Relaxed structures from a DFT study of C at the asymmetric 52.2° grain boundary (3 -4 0)/(2 -11 10) (Σ75) in CsCl-type NiAl

They can include metastable forms and reference structures, such as a clean host or a free molecule. Learned potentials proposed many of the starting structures, and made any amorphous part.

A form of the boundary (Al155C4Ni155), relaxed in r2SCAN:
314
Lattice="8.5913 0 0.0014 -2.8638 14.3188 -0.0101 0.7266 -6.2457 30.3866" pbc="T T T"
Al 0 0 0
Al 2.866 0.005 -0.002
Al 2.866 14.293 -0.003
Ni -1.43 12.335 0.202
Ni 1.436 12.312 0.185
Ni 4.304 12.299 0.204
Al -0.006 10.311 0.479
Al 2.88 10.301 0.498
Al 5.737 10.304 0.489
Ni 1.419 8.304 0.841
Ni -1.425 8.291 0.853
Ni 4.308 8.291 0.85
Al -0.01 6.296 1.147
Al 2.852 6.307 1.149
Al 5.736 6.298 1.167
Ni 1.42 4.301 1.526
Ni 4.263 4.309 1.479
Ni 7.178 4.296 1.493
Al -0.014 2.286 1.805
Al 2.859 2.294 1.802
Al 5.737 2.294 1.804
Ni 1.43 0.303 2.065
Ni 4.31 0.302 2.08
Ni 7.156 0.296 2.087
Al 0.003 12.61 2.214
Al 2.867 12.596 2.205
Al 5.748 12.606 2.221
Ni -1.412 10.584 2.469
Ni 1.405 10.589 2.451
Ni 4.335 10.575 2.461
Al -0.011 8.59 2.841
Al 2.847 8.599 2.817
Al 5.763 8.574 2.841
Ni 1.393 6.619 3.136
Ni 4.276 6.593 3.151
Ni 7.193 6.57 3.187
Al 5.69 4.588 3.408
Al 0.022 4.56 3.522
Al 2.803 4.61 3.513
Ni 1.417 2.533 3.811
Ni 4.305 2.623 3.8
Ni 7.16 2.585 3.878
Al -0.007 0.596 4.125
Al 2.887 0.586 4.107
Al 5.719 0.608 4.146
Ni 1.431 12.875 4.204
Ni 4.311 12.881 4.182
Ni -1.388 12.9 4.25
Al 2.872 10.846 4.375
Al 5.794 10.864 4.436
Al -0.004 10.868 4.475
Ni 4.325 8.889 4.779
Ni -1.353 8.839 4.92
Ni 1.355 8.845 4.866
Al 2.845 6.955 5.075
Al 0.028 6.726 5.218
Al 5.717 6.902 5.151
Ni 6.995 4.841 5.314
Ni 4.283 4.903 5.416
Al 2.907 2.921 5.719
Al 5.746 2.849 5.941
Al -0.015 3.024 5.959
Al 5.785 -1.204 6.162
Al 8.585 -1.162 6.186
Ni 7.183 0.862 6.249
Ni 1.4 0.991 6.242
Al 2.941 -1.214 6.289
Ni 1.546 11.068 6.273
Ni 4.306 11.122 6.26
Ni -1.439 11.157 6.434
Ni 4.385 0.921 6.512
Al 2.891 9.116 6.823
Al 5.714 9.077 6.779
Al 2.185 5.201 6.877
Ni -0.162 5.141 7.236
Ni 3.9 6.954 7.242
Ni -1.165 7.371 7.239
Ni 1.292 7.37 7.2
Al 5.725 5.265 7.327
C 2.807 1.737 7.355
Al 0.042 9.505 7.404
Ni 1.699 3.168 7.985
C 5.663 7.343 7.96
Ni 7.339 -1.087 8.32
Ni 5.434 10.769 8.308
Al 3.02 11.292 8.257
Ni 0.6 11.859 8.343
Ni 2.652 0.172 8.395
Al 0.199 0.9 8.395
Al -1.652 12.544 8.438
Al 4.982 -0.438 8.545
Ni 6.457 1.531 8.69
Al 4.173 2.262 8.77
Al -0.621 3.508 8.896
Al 3.367 4.808 9.204
Ni 1.062 5.571 9.227
Ni 5.656 4.087 9.33
Al -1.381 6.126 9.331
Al 2.459 7.612 9.339
Ni 0.014 8.13 9.531
Al 6.133 8.814 9.545
Ni 4.782 6.739 9.554
Ni 3.734 9.666 9.939
Al 1.277 10.195 9.95
Ni -1.137 10.817 10.065
Al 5.053 11.714 10.326
Ni 5.488 -2.011 10.36
Al 3.107 -1.367 10.403
Ni 0.737 -0.562 10.428
Al 6.962 -0.027 10.548
Al 2.241 1.305 10.639
Ni 4.59 0.638 10.663
Ni -0.117 1.942 10.741
Al 6.124 2.52 10.988
Al 1.372 3.908 10.96
Ni 3.767 3.21 11.06
Ni -1.009 4.53 11.167
Ni 2.814 5.934 11.27
Al 5.196 5.225 11.371
Al 0.443 6.577 11.39
Ni 6.64 7.237 11.454
Al 4.243 7.926 11.621
Ni 1.869 8.582 11.648
Al -0.557 9.22 11.773
Ni 5.65 9.923 11.898
Al 3.211 10.632 12.093
Ni 0.784 11.289 12.139
Al 1.271 -2.328 12.236
Ni 7.457 -1.627 12.44
Al 5.073 -1.002 12.507
Ni 2.695 -0.317 12.541
Al 0.331 0.345 12.648
Ni 6.547 0.974 12.807
Ni 1.804 2.335 12.834
Al 4.166 1.63 12.875
Al -0.578 2.965 13.002
Ni 5.614 3.611 13.162
Al 3.237 4.32 13.181
Ni 0.859 4.957 13.19
Al 7.078 5.636 13.349
Ni 4.683 6.305 13.488
Al 2.31 6.968 13.503
Ni -0.069 7.635 13.574
Al 6.128 8.297 13.704
Ni 3.745 8.971 13.83
Al 1.34 9.644 13.894
Ni -1.067 10.324 13.979
Al 5.136 10.994 14.147
Ni 5.596 -2.651 14.289
Al 3.196 -1.969 14.345
Ni 0.8 -1.301 14.462
Al 7.013 -0.637 14.619
Ni 4.63 0.034 14.692
Al 2.242 0.707 14.73
Ni -0.145 1.369 14.839
Al 6.072 2.029 14.991
Ni 3.698 2.703 15.025
Al 1.316 3.358 15.059
Ni -1.066 4.026 15.191
Al 5.143 4.695 15.323
Ni 2.761 5.35 15.357
Al 0.387 6.024 15.392
Ni 6.604 6.683 15.543
Al 4.217 7.346 15.653
Ni 1.829 8.019 15.69
Al -0.554 8.689 15.763
Ni 5.659 9.353 15.92
Al 3.262 10.022 16.037
Ni 0.863 10.703 16.093
Al 1.323 -2.942 16.236
Ni 7.526 -2.272 16.403
Al 5.119 -1.591 16.488
Ni 2.714 -0.918 16.552
Al 0.331 -0.244 16.678
Ni 6.528 0.418 16.808
Al 4.149 1.085 16.879
Ni 1.776 1.748 16.895
Al -0.619 2.416 17.033
Ni 5.6 3.095 17.193
Al 3.222 3.732 17.201
Ni 0.845 4.442 17.22
Al 7.037 5.087 17.38
Ni 4.655 5.717 17.548
Al 2.293 6.422 17.507
Ni -0.088 7.079 17.575
Al 6.128 7.707 17.734
Ni 3.764 8.37 17.841
Al 1.386 9.055 17.875
Ni -0.998 9.68 17.942
Al 5.188 10.381 18.147
Ni 5.675 -3.236 18.243
Al 3.248 -2.579 18.289
Ni 0.809 -1.87 18.484
Al 7.016 -1.167 18.609
Ni 4.59 -0.53 18.735
Al 2.216 0.127 18.761
Ni -0.181 0.816 18.929
Al 6.016 1.476 18.993
Al 1.263 2.828 19.011
Ni 3.645 2.119 19.112
Ni 7.468 3.522 19.215
Ni 2.692 4.843 19.322
Al 5.087 4.144 19.422
Al 0.335 5.532 19.395
Ni 6.576 6.111 19.642
Al 4.218 6.748 19.743
Ni 1.869 7.414 19.719
Al -0.503 8.08 19.834
Ni 5.722 8.615 19.954
Al 3.352 9.42 19.979
Ni 0.971 10.064 20.023
Al 1.406 -3.661 20.056
Ni 7.596 -2.765 20.318
Al 5.182 -2.143 20.433
Ni 2.725 -1.613 20.444
Al 0.326 -0.762 20.838
Ni 1.677 1.314 20.828
Ni 6.445 -0.078 20.851
Al 4 0.441 21.043
Al 7.84 1.927 21.051
Ni 0.803 3.966 21.052
Ni 5.397 2.482 21.155
Al 3.092 3.244 21.178
Al 7.08 4.545 21.486
Al 2.286 5.79 21.612
Ni 0.002 6.521 21.692
Al 1.477 8.49 21.837
Al 8.11 -4.491 21.945
Ni 5.859 -3.806 22.039
Al 6.26 7.153 21.987
Ni 3.807 7.88 21.988
Al 3.439 -3.24 22.126
Ni 1.025 -2.717 22.075
Ni -0.88 9.139 22.062
C 0.796 0.71 22.422
Ni 4.76 4.885 22.397
Al 6.417 -1.453 22.979
C 3.652 6.316 23.027
Ni 7.624 0.681 23.143
Ni 2.559 1.098 23.141
Al 0.734 2.788 23.056
Ni 6.621 2.912 23.146
Ni 5.167 0.683 23.183
Al 4.274 2.852 23.506
Al 3.568 -1.063 23.559
Al 0.745 -1.025 23.603
Ni 7.898 -3.104 23.949
Ni 2.074 7.132 23.871
Ni 2.153 -3.07 24.123
Ni 4.913 -3.015 24.11
Ni 5.059 7.062 24.14
Ni -0.724 7.19 24.134
Al 3.518 9.267 24.094
Al -2.126 9.215 24.197
Al 0.674 9.257 24.22
Al 6.474 5.028 24.423
Al 0.713 5.203 24.441
Al 3.552 5.131 24.663
Ni 2.176 3.149 24.966
Ni -0.536 3.212 25.069
Al 0.742 1.151 25.231
Al 6.431 1.326 25.164
Al 3.614 1.098 25.307
Ni 5.104 -0.792 25.516
Ni 7.812 -0.786 25.462
Ni 2.134 -0.837 25.604
Al 0.665 -2.811 25.947
Al 6.463 -2.816 25.908
Al 3.587 -2.793 26.008
Ni 7.847 -4.847 26.132
Ni 2.148 -4.828 26.2
Ni 5.028 -4.823 26.178
Al 0.74 7.444 26.236
Al 3.572 7.467 26.275
Al 6.466 7.456 26.257
Ni -0.701 5.467 26.504
Ni 2.154 5.429 26.582
Ni 5.042 5.52 26.571
Al 3.656 3.443 26.869
Al 6.437 3.493 26.86
Al 0.769 3.465 26.974
Ni 5.066 1.433 27.247
Ni -0.734 1.482 27.195
Ni 2.183 1.46 27.232
Al 0.696 -0.522 27.541
Al 6.47 -0.538 27.541
Al 3.612 -0.546 27.565
Ni 2.124 -2.522 27.922
Ni 5.054 -2.536 27.931
Ni 7.871 -2.531 27.914
Al 0.711 -4.554 28.162
Al 6.456 -4.557 28.168
Al 3.592 -4.544 28.177
Ni 5.029 7.75 28.318
Ni -0.697 7.757 28.295
Ni 2.149 7.751 28.302
Al 0.722 5.759 28.579
Al 3.6 5.759 28.58
Al 6.473 5.767 28.577
Ni 2.196 3.744 28.904
Ni -0.719 3.756 28.889
Ni 5.039 3.751 28.856
Al 3.607 1.745 29.233
Al 0.723 1.755 29.215
Al 6.469 1.756 29.235
Ni 5.04 -0.251 29.542
Ni 2.151 -0.238 29.532
Ni 7.884 -0.238 29.53
Al 0.721 -2.252 29.894
Al 6.465 -2.259 29.903
Al 3.579 -2.249 29.884
Ni 5.023 -4.259 30.198
Ni 7.889 -4.283 30.18
Ni 2.155 -4.246 30.178

A form of the boundary (Al155C4Ni155), relaxed in r2SCAN:
314
Lattice="8.5913 0 -0.0008 -2.8638 14.3188 -0.0075 0.8178 -6.3064 30.3649" pbc="T T T"
Al 0 0 0
Al 2.868 0.008 -0.002
Al 2.857 14.295 -0.002
Ni -1.428 12.339 0.188
Ni 1.432 12.312 0.177
Ni 4.301 12.296 0.196
Al -0.008 10.31 0.467
Al 2.873 10.298 0.486
Al 5.739 10.304 0.476
Ni 1.412 8.296 0.833
Ni 4.311 8.29 0.842
Ni -1.425 8.29 0.851
Al -0.016 6.295 1.152
Al 2.855 6.307 1.153
Al 5.742 6.298 1.173
Ni 1.422 4.304 1.534
Ni 4.272 4.311 1.493
Ni 7.176 4.295 1.513
Al -0.014 2.288 1.815
Al 2.866 2.298 1.812
Al 5.736 2.295 1.819
Ni 1.433 0.306 2.061
Ni 4.308 0.296 2.075
Ni 7.155 0.291 2.079
Al 0.001 12.606 2.207
Al 2.864 12.594 2.199
Al 5.747 12.603 2.209
Ni -1.412 10.588 2.449
Ni 1.4 10.588 2.44
Ni 4.328 10.573 2.443
Al -0.016 8.593 2.841
Al 2.837 8.598 2.802
Al 5.767 8.574 2.841
Ni 1.388 6.617 3.134
Ni 4.284 6.602 3.152
Ni 7.195 6.575 3.205
Al 5.691 4.594 3.435
Al 0.027 4.559 3.532
Al 2.81 4.61 3.518
Ni 1.425 2.533 3.814
Ni 4.311 2.622 3.825
Ni 7.156 2.591 3.896
Al -0.003 0.6 4.117
Al 2.887 0.583 4.109
Al 5.719 0.611 4.143
Ni -1.391 12.89 4.237
Ni 1.419 12.874 4.204
Ni 4.314 12.885 4.171
Al 2.864 10.851 4.362
Al 5.789 10.85 4.417
Al -0.013 10.86 4.469
Ni 4.293 8.897 4.748
Ni -1.326 8.826 4.95
Ni 1.349 8.829 4.87
Al 2.836 6.951 5.066
Al 0.031 6.722 5.244
Al 5.724 6.902 5.163
Ni 7.018 4.845 5.336
Ni 4.273 4.927 5.44
Al 2.908 2.931 5.729
Al 5.755 2.855 5.997
Al -0.004 3.005 5.96
Al 5.778 -1.208 6.141
Al 8.591 -1.158 6.165
Ni 7.19 0.85 6.231
Ni 1.413 0.985 6.238
Ni 4.308 11.138 6.231
Al 2.93 -1.242 6.284
Ni 1.542 11.03 6.276
Ni -1.478 11.141 6.424
Ni 4.376 0.896 6.479
Al 5.676 9.026 6.749
Al 2.89 9.101 6.815
Al 2.246 5.234 6.914
Ni -0.117 5.111 7.245
Ni 4.022 7.022 7.173
Ni -1.292 7.298 7.214
Ni 1.254 7.366 7.232
Al 5.75 5.281 7.331
C 2.82 1.714 7.353
Al -0.034 9.46 7.39
Ni 1.738 3.168 7.97
Al 2.988 11.323 8.21
Ni 7.342 -1.128 8.293
Ni 5.408 10.659 8.323
Ni 0.569 11.828 8.33
Ni 2.653 0.142 8.382
Al 0.214 0.86 8.395
Al -1.682 12.491 8.428
Al 4.989 -0.445 8.536
C 4.426 8.431 8.507
Ni 6.471 1.535 8.663
Al 4.19 2.247 8.764
Al -0.555 3.457 8.904
Al 3.456 4.818 9.217
Ni 1.159 5.533 9.223
Ni 5.714 4.072 9.302
Al -1.245 6.055 9.315
Al 2.538 7.554 9.331
Ni 5.03 6.703 9.361
Ni 0.076 8.083 9.491
Al 6.284 8.78 9.573
Ni 3.702 9.666 9.845
Al 1.272 10.18 9.94
Ni -1.13 10.828 10.092
Ni 5.531 -2.069 10.343
Al 5.081 11.686 10.327
Al 3.14 -1.392 10.394
Ni 0.775 -0.598 10.43
Al 6.995 -0.056 10.524
Al 2.281 1.274 10.636
Ni 4.628 0.613 10.654
Ni -0.073 1.902 10.756
Al 6.164 2.497 10.965
Al 1.424 3.872 10.961
Ni 3.809 3.199 11.056
Ni -0.951 4.49 11.166
Al 5.249 5.224 11.326
Ni 2.844 5.899 11.293
Al 0.492 6.536 11.391
Ni 6.703 7.207 11.43
Al 4.306 7.877 11.591
Ni 1.921 8.529 11.604
Al -0.504 9.199 11.776
Ni 5.693 9.879 11.888
Al 3.249 10.596 12.079
Ni 0.814 11.27 12.146
Al 1.303 -2.353 12.243
Ni 7.496 -1.644 12.434
Al 5.112 -1.031 12.49
Ni 2.736 -0.342 12.54
Al 0.37 0.315 12.649
Ni 6.586 0.946 12.784
Ni 1.846 2.301 12.838
Al 4.208 1.604 12.863
Al -0.54 2.931 13.001
Ni 5.651 3.589 13.133
Al 3.276 4.291 13.174
Ni 0.896 4.919 13.203
Al 7.116 5.605 13.335
Ni 4.714 6.266 13.458
Al 2.35 6.944 13.494
Ni -0.031 7.599 13.562
Al 6.175 8.263 13.686
Ni 3.8 8.942 13.806
Al 1.389 9.609 13.877
Ni -1.018 10.299 13.988
Al 5.177 10.965 14.128
Ni 5.636 -2.674 14.277
Al 3.237 -1.993 14.346
Ni 0.834 -1.328 14.464
Al 7.049 -0.659 14.608
Ni 4.669 0.007 14.681
Al 2.282 0.678 14.733
Ni -0.104 1.34 14.838
Al 6.115 2.003 14.97
Ni 3.739 2.675 15.012
Al 1.356 3.327 15.062
Ni 7.567 3.998 15.18
Al 5.186 4.669 15.3
Ni 2.804 5.321 15.349
Al 0.428 5.993 15.392
Ni 6.647 6.656 15.524
Al 4.26 7.318 15.628
Ni 1.874 7.989 15.68
Al -0.506 8.655 15.753
Ni 5.708 9.324 15.898
Al 3.306 9.989 16.016
Ni 0.907 10.67 16.085
Al 1.365 -2.969 16.234
Ni 7.56 -2.302 16.373
Al 5.154 -1.613 16.485
Ni 2.743 -0.946 16.555
Al 0.368 -0.267 16.676
Ni 6.574 0.397 16.8
Al 4.193 1.052 16.867
Ni 1.829 1.73 16.903
Al -0.574 2.392 17.027
Ni 5.647 3.077 17.158
Al 3.266 3.705 17.188
Ni 0.891 4.407 17.228
Al 7.083 5.065 17.361
Ni 4.697 5.695 17.524
Al 2.335 6.392 17.498
Ni -0.043 7.05 17.578
Al 6.172 7.681 17.713
Ni 3.807 8.338 17.821
Al 1.431 9.027 17.871
Ni -0.953 9.64 17.927
Al 5.24 10.349 18.118
Ni 5.729 -3.273 18.215
Al 3.293 -2.6 18.283
Ni 0.85 -1.883 18.474
Al 7.047 -1.202 18.586
Ni 4.621 -0.533 18.758
Al 2.237 0.119 18.771
Ni -0.16 0.789 18.931
Al 6.05 1.46 18.971
Al 1.293 2.772 19.036
Ni 3.699 2.097 19.068
Ni 7.493 3.506 19.195
Ni 2.734 4.797 19.306
Al 5.119 4.124 19.401
Al 0.378 5.499 19.396
Ni 6.615 6.094 19.605
Al 4.261 6.722 19.726
Ni 1.915 7.383 19.708
Al -0.452 8.052 19.838
Ni 5.768 8.594 19.931
Al 1.461 -3.69 20.035
Al 3.403 9.389 19.967
Ni 1.012 10.065 20.019
Ni 7.672 -2.831 20.269
Al 5.271 -2.184 20.422
Ni 2.84 -1.67 20.517
Al 0.258 -0.784 20.788
Ni 6.466 -0.087 20.87
Al 4.004 0.442 21.031
Ni 1.513 1.293 21.001
Al 7.787 1.941 21.047
Ni 5.383 2.463 21.139
Al 3.086 3.178 21.144
Ni 0.829 3.924 21.059
Al 7.098 4.539 21.458
Al 2.353 5.749 21.598
Ni 0.072 6.461 21.699
Al 1.554 8.442 21.825
Al 8.225 -4.495 21.934
C 2.117 -0.435 21.855
Ni 5.974 -3.832 22.032
Ni 1.135 -2.663 22.039
Al 6.328 7.136 21.966
Ni 3.89 7.854 21.979
Ni -0.799 9.124 22.069
Al 3.555 -3.327 22.151
Ni 4.804 4.828 22.391
Al 6.577 -1.464 22.971
Al 0.792 2.715 23.03
C 3.722 6.282 23.009
Ni 5.288 0.63 23.129
Ni 7.835 0.698 23.147
Ni 6.659 2.885 23.117
Ni 2.521 0.974 23.189
Al 4.297 2.762 23.447
Al 3.653 -1.105 23.546
Al 0.866 -1.03 23.613
Ni 8.02 -3.145 23.938
Ni 2.166 7.1 23.882
Ni 2.234 -3.142 24.13
Ni 5.001 -3.034 24.086
Ni 5.129 7.011 24.123
Ni -0.648 7.146 24.131
Al 3.613 9.238 24.078
Al -2.049 9.154 24.196
Al 0.764 9.204 24.221
Al 6.546 4.991 24.401
Al 0.788 5.141 24.365
Al 3.634 5.065 24.632
Ni 2.27 3.069 24.921
Ni -0.475 3.152 25.025
Al 6.512 1.274 25.118
Al 0.818 1.094 25.199
Al 3.707 1.045 25.296
Ni 7.868 -0.83 25.412
Ni 5.193 -0.833 25.492
Ni 2.25 -0.901 25.613
Al 0.753 -2.854 25.945
Al 6.555 -2.864 25.892
Al 3.678 -2.855 25.999
Ni 7.933 -4.894 26.124
Ni 2.229 -4.889 26.191
Ni 5.123 -4.878 26.157
Al 0.823 7.385 26.218
Al 6.546 7.396 26.245
Al 3.655 7.413 26.253
Ni -0.614 5.405 26.465
Ni 2.231 5.374 26.537
Ni 5.118 5.463 26.548
Al 3.733 3.386 26.844
Al 6.516 3.437 26.83
Al 0.852 3.402 26.927
Ni -0.652 1.421 27.156
Ni 2.258 1.394 27.21
Ni 5.155 1.379 27.228
Al 0.775 -0.578 27.521
Al 6.558 -0.597 27.521
Al 3.705 -0.602 27.559
Ni 2.214 -2.577 27.919
Ni 5.143 -2.592 27.922
Ni 7.955 -2.592 27.913
Al 0.795 -4.607 28.153
Al 3.679 -4.598 28.162
Al 6.542 -4.61 28.155
Ni -0.613 7.705 28.282
Ni 2.235 7.7 28.287
Ni 5.11 7.69 28.3
Al 0.807 5.701 28.542
Al 3.677 5.698 28.549
Al 6.557 5.708 28.547
Ni -0.633 3.701 28.848
Ni 5.121 3.692 28.828
Ni 2.271 3.685 28.869
Al 0.801 1.698 29.188
Al 3.688 1.689 29.208
Al 6.558 1.701 29.209
Ni 2.231 -0.294 29.52
Ni 5.13 -0.3 29.529
Ni 7.968 -0.294 29.511
Al 0.803 -2.308 29.886
Al 3.669 -2.302 29.876
Al 6.551 -2.314 29.895
Ni 2.242 -4.3 30.166
Ni 5.111 -4.316 30.185
Ni 7.971 -4.343 30.173
